Relaxed point defects in Cu3WO6 (Pa-3)

Each is one defect in a periodic cell, named by the atoms that it adds and removes. Nearby atoms may have rearranged, and its site needn't be the most stable one. Unless it was free, the lattice is the bulk crystal's, which may come from another functional.

One O vacancy (Cu24O47W8, net moment 2 μB), relaxed in r2SCAN:
79
Lattice="9.7775 0 0 0 9.7775 0 0 0 9.7775" pbc="T T T"
O 7.891 9.256 0.349
O 6.734 4.336 0.373
O 9.476 2.029 0.535
O 5.255 6.772 0.511
O 2.728 7.863 0.835
Cu 7.29 1.319 0.935
Cu 7.329 6.262 0.935
W 3.721 6 1.083
W 1.133 1.185 1.219
Cu 0.947 7.296 1.375
Cu 3.798 2.594 1.675
O 0.526 9.376 1.722
O 4.287 4.452 1.84
O 5.846 2.15 1.933
O 8.887 7.021 1.898
O 2.955 0.932 2.148
O 1.941 5.761 2.126
Cu 3.613 8.848 2.294
Cu 1.464 3.949 2.447
Cu 6.324 3.934 2.404
Cu 8.395 8.81 2.439
O 7.904 0.865 2.745
O 6.795 5.775 2.727
O 0.914 2.186 2.9
O 4.022 7.039 2.912
O 9.184 4.497 2.971
O 5.416 9.411 2.95
Cu 8.815 2.509 3.42
Cu 5.832 7.32 3.491
W 6.046 1.144 3.718
W 8.633 6.018 3.74
Cu 2.504 6.247 3.924
Cu 2.425 1.303 3.954
O 7.037 2.984 4.006
O 7.632 7.861 3.987
O 4.546 1.915 4.345
O 0.381 6.784 4.31
O 2.962 9.228 4.517
O 1.958 4.373 4.552
O 6.823 0.546 5.232
O 7.87 5.448 5.269
O 9.405 3.011 5.401
O 5.27 7.869 5.405
O 2.142 1.911 5.726
Cu 7.344 3.485 5.833
O 2.763 6.787 5.769
Cu 7.35 8.429 5.808
W 1.129 3.782 6.026
W 3.757 8.619 6.01
Cu 3.956 2.506 6.142
Cu 0.94 7.32 6.222
O 4.35 0.344 6.793
O 5.76 2.74 6.783
O 0.54 5.289 6.798
O 8.883 7.632 6.781
O 2.968 3.949 7.05
O 1.875 8.876 7.008
Cu 1.194 0.893 7.088
Cu 6.231 0.946 7.339
Cu 8.343 5.84 7.302
Cu 3.411 5.809 7.402
O 7.83 4.007 7.63
O 6.813 8.903 7.617
O 9.256 0.369 7.846
O 0.849 2.707 7.785
O 5.434 5.244 7.855
O 3.982 7.636 7.859
Cu 8.82 2.508 8.442
Cu 5.817 7.37 8.423
Cu 2.62 2.787 8.572
W 5.974 3.73 8.632
W 8.638 8.635 8.615
Cu 2.346 8.257 8.763
O 7.025 1.921 8.887
O 7.641 6.824 8.889
O 4.437 2.953 9.197
O 0.418 7.909 9.187
O 2.951 5.475 9.349
O 2.131 1.096 9.48
